Relaxed structures from a DFT study of the reaction Cu(dmap)2* → Cu(CH3N(CH3)CH2CH(CH2)O)(dmap)* + H* on Al-terminated θ-CuAl2(001) precovered with 1.6 dmap per nm²

They can include metastable forms and reference structures, such as a clean host or a free molecule. Learned potentials proposed many of the starting structures, and made any amorphous part.

A slab (Al80C15Cu30H36N3O3), relaxed in rev-vdW-DF2 with the first 60 atoms held:
167
Lattice="13.5152 0 0 0 13.5152 0 0 0 27.5" pbc="T T F"
Al 2.275 0.068 6
Al 5.474 0.428 6
Al 13.447 2.275 6
Al 3.131 2.635 6
Al 7.681 2.771 6
Al 10.88 3.131 6
Al 5.338 4.978 6
Al 8.537 5.338 6
Al 13.087 5.474 6
Al 2.771 5.834 6
Al 10.744 7.681 6
Al 0.428 8.041 6
Al 4.978 8.177 6
Al 8.177 8.537 6
Al 2.635 10.384 6
Al 5.834 10.744 6
Al 10.384 10.88 6
Al 0.068 11.24 6
Al 8.041 13.087 6
Al 11.24 13.447 6
Cu 0 0 7.218
Cu 9.461 1.352 7.218
Cu 5.406 2.703 7.218
Cu 1.352 4.055 7.218
Cu 10.812 5.406 7.218
Cu 6.758 6.758 7.218
Cu 2.703 8.109 7.218
Cu 12.164 9.461 7.218
Cu 8.109 10.812 7.218
Cu 4.055 12.164 7.218
Al 3.987 0.924 8.435
Al 7.186 1.284 8.435
Al 11.736 1.419 8.435
Al 1.419 1.779 8.435
Al 9.393 3.627 8.435
Al 12.591 3.987 8.435
Al 3.627 4.122 8.435
Al 6.826 4.482 8.435
Al 1.284 6.33 8.435
Al 4.482 6.69 8.435
Al 9.033 6.826 8.435
Al 12.232 7.186 8.435
Al 6.69 9.033 8.435
Al 9.889 9.393 8.435
Al 0.924 9.529 8.435
Al 4.122 9.889 8.435
Al 12.096 11.736 8.435
Al 1.779 12.096 8.435
Al 6.33 12.232 8.435
Al 9.529 12.591 8.435
Cu 0 0 9.653
Cu 9.461 1.352 9.653
Cu 5.406 2.703 9.653
Cu 1.352 4.055 9.653
Cu 10.812 5.406 9.653
Cu 6.758 6.758 9.653
Cu 2.703 8.109 9.653
Cu 12.164 9.461 9.653
Cu 8.109 10.812 9.653
Cu 4.055 12.164 9.653
Al 8.507 5.278 10.728
Al 13.125 5.525 10.735
Al 10.413 10.963 10.715
Al 11.256 0.002 10.838
Al 2.294 0.089 10.787
Al 5.472 0.43 10.805
Al 13.42 2.264 10.801
Al 3.128 2.616 10.798
Al 7.677 2.761 10.815
Al 10.885 3.108 10.817
Al 5.305 4.987 10.796
Al 2.77 5.827 10.802
Al 10.731 7.669 10.835
Al 0.454 8.03 10.793
Al 4.954 8.204 10.78
Al 8.23 8.514 10.791
Al 2.678 10.37 10.829
Al 5.8 10.742 10.789
Al 0.113 11.228 10.769
Al 8.01 13.117 10.789
Cu 5.403 2.715 12.102
Cu 1.344 4.006 12.11
Cu 10.807 5.408 12.131
Cu 6.708 6.791 12.124
Cu 12.13 9.4 12.11
Cu 8.058 10.79 12.117
Cu 13.452 0.05 12.168
Cu 9.495 1.366 12.183
Cu 2.731 8.151 12.165
Cu 4.054 12.121 12.164
Al 6.467 9.098 12.839
Al 12.562 3.883 12.854
Al 1.586 1.7 13.022
Al 9.233 3.694 13.03
Al 4.407 6.542 13.026
Al 8.957 6.742 12.997
Al 12.457 7.083 12.976
Al 9.876 9.436 12.999
Al 0.859 9.589 13.02
Al 12.037 11.677 13.002
Al 1.708 12.092 12.98
Al 6.371 12.405 13.005
Al 9.54 12.516 12.987
Al 3.596 4.06 13.136
Al 6.755 4.523 13.126
Al 4.074 0.902 13.158
Al 7.195 1.36 13.152
Al 1.4 6.253 13.154
Al 11.563 0.988 13.526
Al 3.593 10.069 13.544
O 12.133 2.707 14.231
O 5.325 9.554 14.243
O 9.421 8.077 14.286
H 11.062 7.181 15.191
H 13.042 4.946 15.536
C 10.139 7.717 15.5
H 7.735 9.334 15.47
H 11.031 9.691 15.516
C 12.463 2.855 15.624
N 11.48 0.598 15.743
H 1.728 8.598 15.681
C 5.59 9.477 15.655
N 3.21 10.1 15.74
H 7.139 10.997 15.704
H 12.643 12.355 15.705
H 0.081 0.337 15.765
H 13.508 2.514 15.77
H 9.044 5.862 15.791
H 3.381 7.974 15.759
H 1.284 10.958 15.8
H 10.287 12.371 15.797
H 9.376 0.391 15.876
H 11.316 4.668 15.912
H 2.627 12.125 15.928
H 5.472 8.421 15.966
C 6.991 9.945 15.998
C 12.338 4.297 16.084
C 2.714 8.761 16.136
H 4.794 11.413 16.115
C 12.69 13.361 16.147
H 10.474 2.371 16.232
C 10.525 9.001 16.238
C 2.276 11.13 16.238
C 10.283 13.386 16.218
C 9.277 6.79 16.34
H 12.792 7.6 16.346
C 4.546 10.357 16.318
C 11.486 1.95 16.35
H 13.212 9.323 16.528
H 8.326 7.278 16.605
H 9.604 9.5 16.575
C 12.736 8.454 17.037
H 7.161 9.845 17.083
H 12.572 4.373 17.158
H 2.637 8.691 17.237
H 9.81 6.533 17.267
H 2.215 11.084 17.343
H 10.286 13.331 17.323
H 12.74 13.281 17.25
H 11.719 1.886 17.431
N 11.358 8.743 17.408
H 4.534 10.199 17.414
H 13.321 8.211 17.936
H 11.726 10.796 17.916
C 11.311 9.854 18.346
H 10.273 10.045 18.653
H 11.898 9.606 19.243
